Relaxed structures: Fd-3m LaPt2(110) on F-43m GaSb(110)

2 cells of LaPt2(110) on 3 of GaSb(110), with [001] along [1-1-2]; the film is strained by −4.1% and −4.1% in the plane and +5.2% along its normal. The learned potential PET-MAD placed the film on the substrate, for up to three pairs of terminations. DFT then relaxed up to 6 Å on each side of the interface, with the rest of the substrate held and the rest of the film rigid, and the same atoms of each slab alone.

The interface (33 Ga, 20 La, 40 Pt and 33 Sb atoms), relaxed in r2SCAN+rVV10:
126
Lattice="4.3202 6.1097 0 -8.6404 6.1097 0 0 0 50.4" pbc="T T F"
Sb -2.166 1.736 6.761
Sb -6.486 7.846 6.761
Sb -2.166 7.846 6.761
Ga -0.007 0.458 7.541
Ga -4.328 6.568 7.541
Ga -0.007 6.568 7.541
Ga -2.155 3.026 9.099
Ga -6.476 9.136 9.099
Ga -2.156 9.136 9.099
Sb -4.317 4.568 9.227
Sb 0.003 4.568 9.227
Sb -4.317 10.677 9.227
Sb -2.157 1.552 11.334
Sb -6.477 7.662 11.334
Sb -2.157 7.662 11.334
Ga 0.003 0.015 11.37
Ga -4.317 6.124 11.37
Ga 0.003 6.124 11.37
Ga -2.16 3.055 13.515
Ga 2.16 3.055 13.515
Sb -4.32 4.582 13.515
Sb 0 4.582 13.515
Ga -2.16 9.165 13.515
Sb -4.32 10.692 13.515
Ga 0 0 15.675
Sb -2.16 1.527 15.675
Ga -4.32 6.11 15.675
Ga 0 6.11 15.675
Sb -6.48 7.637 15.675
Sb -2.16 7.637 15.675
Ga -2.16 3.055 17.835
Ga 2.16 3.055 17.835
Sb -4.32 4.582 17.835
Sb 0 4.582 17.835
Ga -2.16 9.165 17.835
Sb -4.32 10.692 17.835
Ga 0 0 19.996
Sb -2.16 1.527 19.996
Ga -4.32 6.11 19.996
Ga 0 6.11 19.996
Sb -6.48 7.637 19.996
Sb -2.16 7.637 19.996
Ga -2.16 3.055 22.156
Ga 2.16 3.055 22.156
Sb -4.32 4.582 22.156
Sb 0 4.582 22.156
Ga -2.16 9.165 22.156
Sb -4.32 10.692 22.156
Ga -8.619 6.138 24.299
Ga -4.315 6.085 24.328
Ga -0.079 6.089 24.328
Sb -6.456 7.641 24.323
Sb 2.119 7.557 24.258
Sb -2.195 7.653 24.273
Ga -2.246 3.007 26.342
Ga 2.147 3.213 26.348
Ga -2.083 9.269 26.339
Sb -0.106 4.557 26.501
Sb -4.288 10.786 26.499
Sb -4.282 4.702 26.568
Sb -1.665 7.481 28.311
Sb 1.875 7.631 28.709
Ga -4.442 11.986 28.905
Sb -6.44 8.956 29.026
Ga -0.454 5.024 29.227
Ga -4.14 7.748 29.266
La -4.777 4.681 29.81
Pt 1.955 5.293 30.273
Pt -2.229 3.558 30.403
Pt -6.871 6.63 30.361
Pt -2.155 8.457 30.717
La -0.619 1.47 31.624
Pt -4.61 7.352 31.734
Pt -2.453 5.851 31.844
La 0.254 7.569 31.773
La -3.909 10.425 31.765
Pt 2.006 2.972 31.915
Pt -0.178 4.539 31.892
Pt 1.996 5.288 33.222
Pt -6.77 6.697 33.245
Pt -2.336 3.533 33.253
Pt -2.486 8.163 33.363
La -4.199 5.663 34.23
La 0.298 2.849 34.659
La -0.825 5.937 34.68
Pt 4.078 5.94 34.725
Pt -0.259 8.912 34.715
La -5.098 8.97 34.703
Pt -2.453 10.479 34.722
Pt 1.922 7.446 34.761
Pt -2.409 3.626 36.131
Pt 1.913 5.154 36.132
Pt -6.73 6.68 36.131
Pt -2.407 8.208 36.132
La -0.763 1.369 37.581
Pt 1.911 2.861 37.582
La -5.083 4.424 37.581
Pt -0.248 4.388 37.58
Pt -2.409 5.916 37.582
Pt -4.568 7.443 37.58
La 0.264 7.408 37.583
La -4.056 10.462 37.583
Pt -2.409 3.621 39.025
Pt 1.915 5.153 39.032
Pt -6.729 6.676 39.025
Pt -2.405 8.208 39.032
La 0.22 2.751 40.452
La -4.1 5.806 40.452
Pt 4.076 5.911 40.527
La -0.713 6.013 40.451
Pt 1.919 7.443 40.526
Pt -0.244 8.966 40.527
La -5.033 9.068 40.451
Pt -2.402 10.498 40.526
Pt -2.617 3.322 42.342
Pt 2.113 5.433 42.313
Pt -6.937 6.377 42.342
Pt -2.207 8.488 42.313
Pt 1.916 2.854 42.984
Pt -0.25 4.373 42.987
Pt -2.404 5.909 42.984
Pt -4.57 7.428 42.987
La -0.646 1.525 43.658
La -4.966 4.58 43.658
La 0.149 7.232 43.656
La -4.171 10.287 43.656

The strained slab of Fd-3m LaPt2(110) alone (20 La and 40 Pt atoms), relaxed in r2SCAN+rVV10:
60
Lattice="4.3202 6.1097 0 -8.6404 6.1097 0 0 0 26.88" pbc="T T F"
La -0.517 1.734 6.509
La -4.836 4.79 6.508
Pt -2.422 3.623 7.15
Pt -6.743 6.678 7.15
Pt 2.179 5.544 7.356
Pt -2.141 8.599 7.356
La 0.374 7.574 8.318
La -3.946 10.629 8.318
Pt 1.934 2.912 8.475
Pt -0.219 4.428 8.472
Pt -2.386 5.967 8.475
Pt -4.539 7.483 8.472
Pt -2.407 3.638 9.904
Pt -6.728 6.694 9.904
Pt 1.878 5.121 9.998
Pt -2.442 8.175 9.998
La 0.15 2.674 10.972
La -4.171 5.728 10.969
La -0.807 5.903 11.322
La -5.127 8.957 11.322
Pt 4.048 5.874 11.371
Pt 1.867 7.416 11.373
Pt -0.272 8.929 11.371
Pt -2.453 10.471 11.373
Pt -2.43 3.61 12.764
Pt 1.893 5.138 12.765
Pt -6.75 6.665 12.764
Pt -2.427 8.193 12.765
La -0.783 1.353 14.214
Pt 1.891 2.846 14.215
La -5.103 4.408 14.214
Pt -0.268 4.372 14.213
Pt -2.43 5.901 14.215
Pt -4.588 7.427 14.213
La 0.244 7.392 14.216
La -4.076 10.447 14.216
Pt -2.429 3.605 15.658
Pt 1.895 5.137 15.665
Pt -6.749 6.66 15.658
Pt -2.426 8.192 15.665
La 0.2 2.735 17.085
La -4.12 5.79 17.085
La -0.733 5.997 17.084
La -5.053 9.052 17.084
Pt 4.056 5.895 17.16
Pt 1.898 7.428 17.159
Pt -0.264 8.95 17.16
Pt -2.422 10.482 17.159
Pt 2.093 5.417 18.946
Pt -2.227 8.472 18.946
Pt -2.637 3.307 18.975
Pt -6.957 6.362 18.975
Pt 1.896 2.838 19.617
Pt -0.27 4.357 19.62
Pt -2.424 5.893 19.617
Pt -4.59 7.412 19.62
La -0.666 1.51 20.291
La -4.986 4.564 20.291
La 0.129 7.216 20.289
La -4.191 10.271 20.289

The interface (33 Ga, 20 La, 40 Pt and 33 Sb atoms), relaxed in r2SCAN+rVV10:
126
Lattice="4.3202 6.1097 0 -8.6404 6.1097 0 0 0 51.2" pbc="T T F"
Sb -2.166 1.736 6.76
Sb -6.486 7.846 6.76
Sb -2.166 7.846 6.76
Ga -0.007 0.458 7.54
Ga -4.328 6.568 7.54
Ga -0.007 6.568 7.54
Ga -2.155 3.026 9.097
Ga -6.476 9.136 9.097
Ga -2.156 9.136 9.097
Sb -4.317 4.568 9.225
Sb 0.003 4.568 9.225
Sb -4.317 10.677 9.225
Sb -2.157 1.552 11.332
Sb -6.477 7.662 11.332
Sb -2.157 7.662 11.332
Ga 0.003 0.015 11.368
Ga -4.317 6.124 11.368
Ga 0.003 6.124 11.368
Ga -2.16 3.055 13.514
Ga 2.16 3.055 13.514
Sb -4.32 4.582 13.514
Sb 0 4.582 13.514
Ga -2.16 9.165 13.514
Sb -4.32 10.692 13.514
Ga 0 0 15.674
Sb -2.16 1.527 15.674
Ga -4.32 6.11 15.674
Ga 0 6.11 15.674
Sb -6.48 7.637 15.674
Sb -2.16 7.637 15.674
Ga -2.16 3.055 17.834
Ga 2.16 3.055 17.834
Sb -4.32 4.582 17.834
Sb 0 4.582 17.834
Ga -2.16 9.165 17.834
Sb -4.32 10.692 17.834
Ga 0 0 19.994
Sb -2.16 1.527 19.994
Ga -4.32 6.11 19.994
Ga 0 6.11 19.994
Sb -6.48 7.637 19.994
Sb -2.16 7.637 19.994
Ga -2.16 3.055 22.154
Ga 2.16 3.055 22.154
Sb -4.32 4.582 22.154
Sb 0 4.582 22.154
Ga -2.16 9.165 22.154
Sb -4.32 10.692 22.154
Ga -4.395 6.133 24.285
Ga 0.002 6.074 24.347
Ga 4.27 6.097 24.272
Sb -6.553 7.632 24.303
Sb -2.197 7.571 24.275
Sb 2.149 7.616 24.275
Sb -4.296 4.424 26.28
Ga -2.009 3.058 26.377
Ga -2.228 9.13 26.378
Sb -4.425 10.656 26.376
Ga 2.059 2.987 26.48
Sb 0.009 4.751 26.643
Ga 4.167 6.075 28.524
Sb -6.407 7.315 28.584
Ga -5.165 4.886 28.674
Sb -2.578 8.225 28.843
Sb -2.182 2.271 28.884
La 0.848 3.884 29.688
Ga -0.369 7.075 29.713
Pt 2.685 6.274 30.402
Pt -1.482 9.939 30.73
La -4.185 6.548 31.174
La -7.715 6.061 31.713
Pt 0.368 5.799 31.778
La -3.047 2.903 31.865
Pt 2.556 4.145 31.97
Pt -1.574 7.529 32.05
Pt -3.752 9.148 32.084
Pt -1.828 5.128 33.282
Pt 2.518 6.525 33.328
Pt -5.955 7.956 33.287
Pt -1.55 9.813 33.45
La 0.785 4 34.279
Pt 0.431 1.133 34.701
Pt -1.771 2.721 34.739
La -3.366 7.317 34.665
La -0.072 7.338 34.761
La -4.415 10.435 34.774
Pt -3.828 4.349 34.936
Pt -5.994 5.847 34.933
Pt -1.599 5.038 36.213
Pt 2.629 6.598 36.249
Pt -6.07 8.191 36.212
Pt -1.693 9.635 36.259
La -0.032 2.83 37.65
Pt 0.483 5.849 37.649
La -4.353 5.885 37.65
Pt -3.837 8.904 37.649
La -3.326 2.759 37.652
Pt 2.641 4.323 37.651
La -7.646 5.814 37.652
Pt -1.679 7.377 37.651
Pt -1.676 5.087 39.103
Pt 2.641 6.614 39.101
Pt -5.996 8.142 39.103
Pt -1.679 9.669 39.101
Pt 0.486 1.242 40.529
Pt -1.698 2.789 40.522
Pt -3.834 4.297 40.529
Pt -6.018 5.844 40.522
La -0.083 7.345 40.509
La -4.404 10.4 40.509
La 0.876 4.119 40.793
La -3.444 7.174 40.793
Pt 2.614 6.579 41.843
Pt -1.706 9.634 41.843
Pt -1.783 4.925 42.285
Pt -6.103 7.98 42.285
Pt 2.666 4.345 43.342
Pt 0.486 5.919 43.346
Pt -1.654 7.4 43.342
Pt -3.834 8.974 43.346
La -3.294 2.85 43.502
La -7.615 5.905 43.502
Pt -1.34 1.026 44.476
La 0.307 3.373 44.484
Pt -5.66 4.08 44.476
La -4.013 6.428 44.484

The strained slab of Fd-3m LaPt2(110) alone (20 La and 40 Pt atoms), relaxed in r2SCAN+rVV10:
60
Lattice="4.3202 6.1097 0 -8.6404 6.1097 0 0 0 26.88" pbc="T T F"
La -0.148 3.713 6.558
La -4.459 6.75 6.584
Pt -1.611 1.2 6.748
Pt -5.934 4.248 6.751
La -3.579 2.998 7.745
La -7.902 6.059 7.741
Pt 2.326 4.286 7.751
Pt 0.352 6.133 7.847
Pt -1.985 7.352 7.752
Pt -3.969 9.192 7.85
Pt -1.79 4.915 9.026
Pt -6.102 7.965 9.031
Pt 2.512 6.491 9.389
Pt -1.808 9.552 9.393
La 0.809 4.054 10.327
La -3.504 7.116 10.34
Pt 0.404 1.16 10.688
Pt -1.776 2.721 10.68
Pt -3.916 4.218 10.691
Pt -6.092 5.778 10.686
La -0.16 7.288 10.697
La -4.483 10.345 10.696
Pt -1.735 5.057 12.072
Pt -6.059 8.115 12.073
Pt 2.58 6.588 12.166
Pt -1.739 9.642 12.166
La -3.38 2.718 13.524
La -0.086 2.789 13.522
Pt 2.587 4.282 13.523
La -7.7 5.773 13.524
La -4.407 5.844 13.522
Pt 0.429 5.808 13.522
Pt -1.733 7.337 13.523
Pt -3.891 8.863 13.522
Pt -1.73 5.046 14.975
Pt 2.587 6.573 14.974
Pt -6.05 8.101 14.975
Pt -1.733 9.628 14.974
Pt 0.432 1.201 16.401
Pt -1.752 2.748 16.395
Pt -3.888 4.256 16.401
Pt -6.072 5.803 16.395
La -0.137 7.304 16.381
La -4.457 10.359 16.381
La 0.822 4.078 16.665
La -3.498 7.133 16.665
Pt 2.56 6.538 17.715
Pt -1.76 9.593 17.715
Pt -1.837 4.884 18.157
Pt -6.157 7.939 18.157
Pt 2.612 4.304 19.214
Pt 0.433 5.878 19.218
Pt -1.708 7.359 19.214
Pt -3.888 8.933 19.218
La -3.348 2.809 19.375
La -7.668 5.864 19.375
Pt -1.393 0.985 20.348
Pt -5.714 4.039 20.348
La 0.253 3.332 20.356
La -4.067 6.387 20.356

The interface (33 Ga, 20 La, 40 Pt and 33 Sb atoms), relaxed in r2SCAN+rVV10:
126
Lattice="4.3202 6.1097 0 -8.6404 6.1097 0 0 0 51.2" pbc="T T F"
Sb -2.166 1.736 6.6
Sb -6.486 7.846 6.6
Sb -2.166 7.846 6.6
Ga -0.007 0.458 7.38
Ga -4.328 6.568 7.38
Ga -0.007 6.568 7.38
Ga -2.155 3.026 8.938
Ga -6.476 9.136 8.938
Ga -2.156 9.136 8.938
Sb -4.317 4.568 9.065
Sb 0.003 4.568 9.065
Sb -4.317 10.677 9.065
Ga 0.003 0.015 11.208
Sb -2.157 1.552 11.172
Ga -4.317 6.124 11.208
Ga 0.003 6.124 11.208
Sb -6.477 7.662 11.172
Sb -2.157 7.662 11.172
Ga -2.16 3.055 13.354
Ga 2.16 3.055 13.354
Sb -4.32 4.582 13.354
Sb 0 4.582 13.354
Ga -2.16 9.165 13.354
Sb -4.32 10.692 13.354
Ga 0 0 15.514
Sb -2.16 1.527 15.514
Ga -4.32 6.11 15.514
Ga 0 6.11 15.514
Sb -6.48 7.637 15.514
Sb -2.16 7.637 15.514
Ga -2.16 3.055 17.674
Ga 2.16 3.055 17.674
Sb -4.32 4.582 17.674
Sb 0 4.582 17.674
Ga -2.16 9.165 17.674
Sb -4.32 10.692 17.674
Ga 0 0 19.834
Sb -2.16 1.527 19.834
Ga -4.32 6.11 19.834
Ga 0 6.11 19.834
Sb -6.48 7.637 19.834
Sb -2.16 7.637 19.834
Ga -2.16 3.055 21.995
Ga 2.16 3.055 21.995
Sb -4.32 4.582 21.995
Sb 0 4.582 21.995
Ga -2.16 9.165 21.995
Sb -4.32 10.692 21.995
Sb -2.114 1.498 24.101
Ga -4.265 6.133 24.149
Ga 0.032 6.152 24.076
Sb -6.438 7.607 24.163
Sb -2.121 7.694 24.195
Ga -4.275 12.177 24.201
Ga -2.064 3.179 26.095
Sb 0.066 4.67 26.188
Ga -6.523 9.099 26.339
Sb -4.204 4.707 26.361
Ga -1.963 9.136 26.455
Sb -4.29 10.67 26.489
Sb -2.248 1.83 28.322
Sb -1.383 7.479 28.55
Ga -3.635 5.874 28.719
Sb -6.83 7.771 28.714
Ga 4.03 6.136 28.853
La 0.879 5.106 29.192
La -4.072 9.112 29.401
Ga -3.251 3.66 30.103
Pt -1.191 8.926 30.845
Pt 3.084 5.494 31.117
La -0.418 2.324 31.312
La -5.443 6.003 31.34
Pt 1.027 7.305 31.283
Pt -3.267 10.363 31.717
La -1.696 6.144 31.829
Pt -3.44 3.646 32.605
Pt 0.804 4.804 32.555
Pt -3.702 7.925 32.656
Pt -8.113 6.411 33.09
La -5.333 10.116 33.959
La 1.869 7.267 34.116
Pt -1.348 4.226 34.177
Pt -5.785 7.08 34.234
La -1.69 9.772 34.165
Pt 0.719 2.637 34.264
Pt -3.533 5.735 34.269
Pt -3.483 3.48 35.703
Pt 0.757 4.934 35.671
Pt -3.62 7.999 35.663
Pt -7.872 6.53 35.767
Pt 2.928 5.738 37.049
La -1.907 5.774 37.049
La -6.228 8.829 37.049
Pt -1.392 8.793 37.049
La -0.88 2.648 37.051
La -5.201 5.703 37.051
Pt 0.766 7.267 37.05
Pt -3.554 10.322 37.05
Pt -3.554 3.449 38.501
Pt 0.769 4.977 38.502
Pt -7.874 6.503 38.501
Pt -3.551 8.031 38.502
Pt 0.733 2.673 39.88
Pt -1.398 4.185 39.892
Pt -3.588 5.728 39.88
Pt -5.718 7.24 39.892
La 2.374 7.261 39.949
La -1.946 10.316 39.949
La -1.021 7.044 40.328
La -5.341 10.098 40.328
Pt -3.574 3.438 41.246
Pt -7.895 6.493 41.246
Pt 0.771 4.982 41.391
Pt -3.549 8.037 41.391
Pt 2.991 5.84 42.793
Pt 0.821 7.365 42.781
Pt -1.329 8.895 42.793
Pt -3.5 10.42 42.781
La -0.764 2.845 42.97
La -5.085 5.9 42.97
Pt -3.241 3.917 43.875
Pt -7.561 6.972 43.875
Pt 0.776 5.011 44.154
Pt -3.544 8.066 44.154
La -1.541 6.314 44.67
La -5.861 9.369 44.67

The strained slab of Fd-3m LaPt2(110) alone (20 La and 40 Pt atoms), relaxed in r2SCAN+rVV10:
60
Lattice="4.3202 6.1097 0 -8.6404 6.1097 0 0 0 28" pbc="T T F"
La 1.599 7.127 6.917
La -2.72 10.183 6.919
La -2.178 5.368 7.671
La -6.498 8.425 7.672
Pt 3.321 5.066 7.801
Pt -0.999 8.119 7.799
Pt -0.752 2.756 8.144
Pt -5.072 5.814 8.144
Pt 0.862 5.001 9.053
Pt -3.456 8.057 9.057
Pt -3.411 3.172 9.266
Pt -7.731 6.227 9.267
La 2.658 7.192 10.461
La -1.661 10.247 10.462
Pt 0.953 2.603 10.589
Pt -1.207 4.133 10.623
Pt -3.368 5.657 10.588
La -0.7 7.08 10.579
Pt -5.527 7.188 10.624
La -5.02 10.136 10.58
Pt -3.321 3.376 12.12
Pt 0.949 4.857 12.084
Pt -7.641 6.432 12.12
Pt -3.37 7.912 12.084
La -0.689 2.545 13.482
La -5.009 5.6 13.482
Pt 3.12 5.635 13.479
La -1.715 5.671 13.48
Pt 0.958 7.163 13.481
La -6.036 8.726 13.48
Pt -1.2 8.69 13.479
Pt -3.362 10.218 13.481
Pt -3.362 3.345 14.931
Pt 0.961 4.873 14.932
Pt -7.682 6.4 14.931
Pt -3.359 7.928 14.932
Pt 0.924 2.569 16.31
Pt -1.206 4.082 16.322
Pt -3.396 5.624 16.31
Pt -5.527 7.137 16.322
La 2.566 7.158 16.379
La -1.754 10.213 16.379
La -0.829 6.94 16.758
La -5.149 9.995 16.758
Pt -3.383 3.335 17.676
Pt -7.703 6.389 17.676
Pt 0.963 4.879 17.822
Pt -3.357 7.933 17.822
Pt 3.183 5.736 19.224
Pt 1.013 7.261 19.212
Pt -1.138 8.791 19.224
Pt -3.308 10.316 19.212
La -0.573 2.742 19.4
La -4.893 5.797 19.4
Pt -3.05 3.814 20.305
Pt -7.37 6.869 20.305
Pt 0.968 4.908 20.584
Pt -3.352 7.962 20.584
La -1.349 6.211 21.1
La -5.669 9.265 21.1
